Relaxed structures: Aea2 Si2CN4(100) on Fm-3m SrO(100)

3 cells of Si2CN4(100) on 8 of SrO(100), with [013] along [001]; the film is strained by +4.5% and +0.4% in the plane and −2.5% along its normal. The learned potential PET-MAD placed the film on the substrate, for up to three pairs of terminations. DFT then relaxed up to 6 Å on each side of the interface, with the rest of the substrate held and the rest of the film rigid, and the same atoms of each slab alone.

The interface (21 C, 84 N, 56 O, 42 Si and 56 Sr atoms), relaxed in r2SCAN+rVV10:
259
Lattice="7.2816 7.2816 0 -7.2816 7.2816 0 0 0 48" pbc="T T F"
Sr 0 0 6.515
Sr -3.641 3.641 6.515
Sr 0 3.641 6.515
Sr 3.64 3.641 6.515
Sr -3.641 7.282 6.515
Sr 0 7.282 6.515
Sr 3.64 7.282 6.515
Sr 0 10.922 6.515
O -1.822 5.457 6.585
O 1.819 5.457 6.585
O -5.462 9.098 6.585
O -1.821 9.098 6.585
O 1.819 9.098 6.585
O 5.46 9.098 6.585
O -1.821 12.738 6.585
O 1.819 12.738 6.585
O -0.001 0.001 9.066
Sr -1.82 1.822 9.065
Sr 1.821 1.822 9.065
O -3.642 3.642 9.066
O -0.001 3.642 9.066
O 3.639 3.642 9.066
Sr -5.461 5.463 9.065
Sr -1.82 5.463 9.065
Sr 1.821 5.463 9.065
Sr 5.462 5.463 9.065
O -3.642 7.283 9.066
O -0.001 7.283 9.066
O 3.639 7.283 9.066
Sr -1.82 9.104 9.065
Sr 1.821 9.104 9.065
O -0.001 10.924 9.066
Sr 0 0 11.646
O -1.82 1.82 11.646
O 1.82 1.82 11.646
Sr -3.641 3.641 11.646
Sr 0 3.641 11.646
Sr 3.641 3.641 11.646
O -5.461 5.461 11.646
O -1.82 5.461 11.646
O 1.82 5.461 11.646
O 5.461 5.461 11.646
Sr -3.641 7.282 11.646
Sr 0 7.282 11.646
Sr 3.641 7.282 11.646
O -1.82 9.102 11.646
O 1.82 9.102 11.646
Sr 0 10.922 11.646
O 0 0 14.22
Sr -1.82 1.82 14.22
Sr 1.82 1.82 14.22
O -3.641 3.641 14.22
O 0 3.641 14.22
O 3.641 3.641 14.22
Sr -5.461 5.461 14.22
Sr -1.82 5.461 14.22
Sr 1.82 5.461 14.22
Sr 5.461 5.461 14.22
O -3.641 7.282 14.22
O 0 7.282 14.22
O 3.641 7.282 14.22
Sr -1.82 9.102 14.22
Sr 1.82 9.102 14.22
O 0 10.922 14.22
Sr 0 0 16.795
O -1.82 1.82 16.795
O 1.82 1.82 16.795
Sr -3.641 3.641 16.795
Sr 0 3.641 16.795
Sr 3.641 3.641 16.795
O -5.461 5.461 16.795
O -1.82 5.461 16.795
O 1.82 5.461 16.795
O 5.461 5.461 16.795
Sr -3.641 7.282 16.795
Sr 0 7.282 16.795
Sr 3.641 7.282 16.795
O -1.82 9.102 16.795
O 1.82 9.102 16.795
Sr 0 10.922 16.795
Sr 5.47 5.478 19.274
O -7.199 7.295 19.302
O 3.6 7.261 19.341
Sr -1.813 9.132 19.341
Sr 5.456 9.081 19.314
Sr 1.835 1.842 19.386
O -3.614 3.663 19.387
O -0.034 3.678 19.423
Sr -1.825 5.449 19.355
Sr -5.445 5.453 19.372
Sr 1.776 5.489 19.409
Sr 1.796 9.058 19.417
O -3.624 10.914 19.395
O 0.009 10.871 19.384
O -3.551 7.297 19.491
O -0.113 7.283 19.51
O -1.657 12.814 21.554
O 5.513 8.96 21.65
O 1.857 1.862 21.837
O -5.386 5.469 21.83
O 1.719 5.501 21.852
Sr 7.262 7.27 21.873
O 1.786 9.007 21.853
Sr 0.015 3.438 22.045
Sr 3.593 3.916 21.975
Sr 3.765 7.236 21.986
Sr 3.563 10.717 21.994
Sr 0.083 11.117 22.006
Sr -3.837 7.288 22.109
Sr 0.184 7.234 22.35
O -1.915 5.285 22.738
O -1.847 9.837 22.735
N 4.598 5.513 24.096
N -2.385 3.078 24.165
N -2.403 7.785 24.194
Si -1.89 4.67 24.264
Si -1.822 9.342 24.276
N -0.148 4.835 24.683
N -0.085 9.487 24.7
N -0.182 14.118 24.904
C 1.012 4.761 25.031
C 1.114 9.548 24.952
Si 5.422 6.547 25.101
C -6.25 6.999 25.099
N -5.063 7.182 25.195
N 2.308 9.627 25.169
Si 3.895 4.614 25.315
N 2.183 4.705 25.365
Si -3.26 7.094 25.415
Si 4.075 9.567 25.352
N -2.868 5.436 25.527
N -2.84 10.269 25.47
N 4.447 7.886 25.609
N 4.722 5.569 26.723
N -2.799 2.998 26.907
N -2.84 7.86 26.924
Si -3.166 4.671 27.045
Si -3.192 9.545 27.027
Si 4.035 7.191 27.14
N 2.424 2.486 27.464
N -4.83 4.896 27.502
N -0.004 2.463 27.649
C 1.211 2.457 27.555
N 2.396 7.222 27.579
C 1.175 7.265 27.611
C 1.248 12.156 27.595
N -0.032 7.329 27.653
N 0.031 12.183 27.689
Si -1.689 2.288 28.011
Si -1.726 7.122 28.013
Si -1.632 11.99 28.012
N -2.083 5.444 28.183
N 5.188 7.894 28.216
N -2.103 10.33 28.168
N -2.098 3.032 29.521
N 5.183 5.46 29.521
N -2.098 7.887 29.521
Si -1.7 4.706 29.705
Si 5.582 7.133 29.705
Si -1.7 9.56 29.705
N 0 4.794 30.055
N 0 9.648 30.055
N 0 14.502 30.055
C 1.199 4.912 30.201
C -6.082 7.339 30.201
C 1.199 9.766 30.201
N 2.407 5.051 30.33
N -4.875 7.478 30.33
N 2.407 9.905 30.33
Si 4.086 4.729 30.663
Si -3.196 7.156 30.663
Si 4.086 9.583 30.663
N -2.784 5.477 30.842
N 4.498 7.904 30.842
N -2.784 10.331 30.842
N -2.783 3.048 32.183
N 4.498 5.475 32.183
N -2.783 7.902 32.183
Si -3.197 4.728 32.361
Si 4.085 7.155 32.361
Si -3.197 9.582 32.361
N 2.411 2.638 32.694
N -4.87 5.065 32.694
N 2.411 7.492 32.694
C 1.206 2.49 32.826
C 1.206 7.344 32.826
C 1.206 12.198 32.826
N 0.006 2.38 32.978
N 0.006 7.234 32.978
N 0.006 12.088 32.978
Si -1.695 2.28 33.317
Si -1.695 7.135 33.317
Si -1.695 11.989 33.317
N -2.101 5.462 33.501
N 5.181 7.89 33.501
N -2.101 10.317 33.501
N -2.098 3.032 34.829
N 5.183 5.46 34.829
N -2.098 7.887 34.829
Si -1.7 4.706 35.013
Si 5.582 7.133 35.013
Si -1.7 9.56 35.013
N 0 4.794 35.363
N 0 9.648 35.363
N 0 14.502 35.363
C 1.199 4.912 35.509
C -6.082 7.339 35.509
C 1.199 9.766 35.509
N 2.407 5.051 35.638
N -4.875 7.478 35.638
N 2.407 9.905 35.638
Si 4.086 4.729 35.971
Si -3.196 7.156 35.971
Si 4.086 9.583 35.971
N -2.784 5.477 36.15
N 4.498 7.904 36.15
N -2.784 10.331 36.15
N -2.766 3.054 37.483
N 4.516 5.481 37.483
N -2.766 7.908 37.483
Si -3.18 4.726 37.669
Si 4.101 7.154 37.669
Si -3.18 9.581 37.669
N 2.416 2.518 38.041
N -4.866 4.946 38.041
N 2.416 7.373 38.041
C 1.207 2.482 38.168
C 1.207 7.336 38.168
C 1.207 12.19 38.168
N -0.001 2.496 38.306
N -0.001 7.35 38.306
N -0.001 12.205 38.306
Si -1.685 2.301 38.63
Si -1.685 7.155 38.63
Si -1.685 12.009 38.63
N -2.111 5.482 38.814
N 5.171 7.909 38.814
N -2.111 10.336 38.814
N -2.185 3.055 40.146
N 5.096 5.483 40.146
N -2.185 7.91 40.146
Si -1.824 4.738 40.408
Si 5.457 7.165 40.408
Si -1.824 9.592 40.408
N -0.088 4.841 40.693
N 7.194 7.269 40.693
N -0.088 9.696 40.693
C 1.108 4.865 40.773
N 2.334 4.968 40.829
C -6.174 7.292 40.773
N -4.948 7.395 40.829
C 1.107 9.72 40.773
N 2.334 9.822 40.829
Si 3.928 4.463 40.899
Si -3.353 6.891 40.899
Si 3.928 9.318 40.899
N -2.854 5.472 41.498
N 4.427 7.899 41.498
N -2.854 10.326 41.498

The strained slab of Aea2 Si2CN4(100) alone (21 C, 84 N and 42 Si atoms), relaxed in r2SCAN+rVV10:
147
Lattice="7.2816 7.2816 0 -7.2816 7.2816 0 0 0 30.72" pbc="T T F"
N -2.006 3.039 6.69
N 5.276 5.466 6.69
N -2.006 7.893 6.69
Si -1.48 4.448 7.286
N 0.119 4.923 7.348
Si 5.801 6.875 7.286
N -7.162 7.35 7.348
Si -1.48 9.302 7.286
N 0.119 9.777 7.348
C 1.344 4.852 7.425
C -5.938 7.279 7.425
C 1.344 9.707 7.425
N 2.541 4.835 7.511
N -4.741 7.262 7.511
N 2.541 9.689 7.511
Si 4.271 4.724 7.794
Si -3.01 7.151 7.794
Si 4.271 9.578 7.794
N -2.635 5.47 8.062
N 4.647 7.897 8.062
N -2.635 10.324 8.062
N -2.718 3.043 9.385
N 4.564 5.471 9.385
N -2.718 7.898 9.385
Si -3.152 4.715 9.569
Si 4.13 7.142 9.569
Si -3.152 9.569 9.569
N 2.447 2.498 9.892
N -4.835 4.925 9.892
N 2.447 7.353 9.892
C 1.238 2.47 10.041
C 1.238 7.325 10.042
C 1.237 12.179 10.041
N 0.029 2.48 10.187
N 0.029 7.334 10.187
N 0.029 12.188 10.187
Si -1.663 2.288 10.538
Si -1.663 7.142 10.538
Si -1.663 11.997 10.538
N -2.076 5.469 10.723
N 5.206 7.896 10.723
N -2.076 10.323 10.723
N -2.076 3.039 12.049
N 5.206 5.466 12.049
N -2.076 7.893 12.049
Si -1.677 4.712 12.234
Si 5.604 7.139 12.234
Si -1.677 9.567 12.234
N 0.022 4.8 12.583
N 0.022 9.654 12.583
N 0.022 14.509 12.583
C 1.222 4.918 12.729
C -6.06 7.345 12.729
C 1.222 9.773 12.729
N 2.429 5.057 12.858
N -4.852 7.484 12.858
N 2.429 9.911 12.858
Si 4.108 4.735 13.192
Si -3.173 7.162 13.192
Si 4.108 9.59 13.192
N -2.761 5.483 13.37
N 4.52 7.91 13.37
N -2.761 10.337 13.37
N -2.761 3.054 14.711
N 4.521 5.482 14.711
N -2.761 7.909 14.711
Si -3.174 4.734 14.889
Si 4.107 7.162 14.889
Si -3.174 9.589 14.889
N 2.433 2.644 15.223
N -4.848 5.071 15.223
N 2.433 7.498 15.223
C 1.228 2.496 15.354
C 1.228 7.35 15.354
C 1.228 12.205 15.354
N 0.028 2.386 15.506
N 0.028 7.24 15.506
N 0.028 12.095 15.506
Si -1.673 2.287 15.845
Si -1.673 7.141 15.845
Si -1.673 11.995 15.845
N -2.078 5.469 16.029
N 5.203 7.896 16.029
N -2.078 10.323 16.029
N -2.076 3.039 17.357
N 5.206 5.466 17.357
N -2.076 7.893 17.357
Si -1.677 4.712 17.541
Si 5.604 7.139 17.541
Si -1.677 9.567 17.541
N 0.022 4.8 17.891
N 0.022 9.654 17.891
N 0.022 14.509 17.891
C 1.222 4.918 18.037
C -6.06 7.345 18.037
C 1.222 9.773 18.037
N 2.429 5.057 18.166
N -4.852 7.484 18.166
N 2.429 9.911 18.166
Si 4.108 4.735 18.5
Si -3.173 7.162 18.5
Si 4.108 9.59 18.5
N -2.761 5.483 18.678
N 4.52 7.91 18.678
N -2.761 10.337 18.678
N -2.743 3.06 20.012
N 4.538 5.487 20.012
N -2.743 7.915 20.012
Si -3.158 4.733 20.197
Si 4.123 7.16 20.197
Si -3.158 9.587 20.197
N 2.438 2.525 20.569
N -4.843 4.952 20.569
N 2.438 7.379 20.569
C 1.229 2.488 20.696
C 1.229 7.342 20.696
C 1.229 12.197 20.696
N 0.021 2.502 20.834
N 0.021 7.356 20.834
N 0.021 12.211 20.834
Si -1.662 2.307 21.158
Si -1.662 7.161 21.158
Si -1.662 12.016 21.158
N -2.088 5.488 21.342
N 5.193 7.915 21.342
N -2.088 10.342 21.342
N -2.163 3.062 22.674
N 5.119 5.489 22.674
N -2.163 7.916 22.674
Si -1.802 4.744 22.936
Si 5.48 7.171 22.936
Si -1.802 9.598 22.936
N -0.066 4.848 23.222
N 7.216 7.275 23.222
N -0.066 9.702 23.222
C 1.13 4.871 23.302
C -6.152 7.299 23.302
C 1.13 9.726 23.302
Si 3.951 4.47 23.427
N 2.356 4.974 23.357
Si -3.331 6.897 23.427
N -4.925 7.402 23.357
Si 3.951 9.324 23.427
N 2.356 9.829 23.357
N -2.832 5.478 24.027
N 4.45 7.905 24.027
N -2.832 10.332 24.027
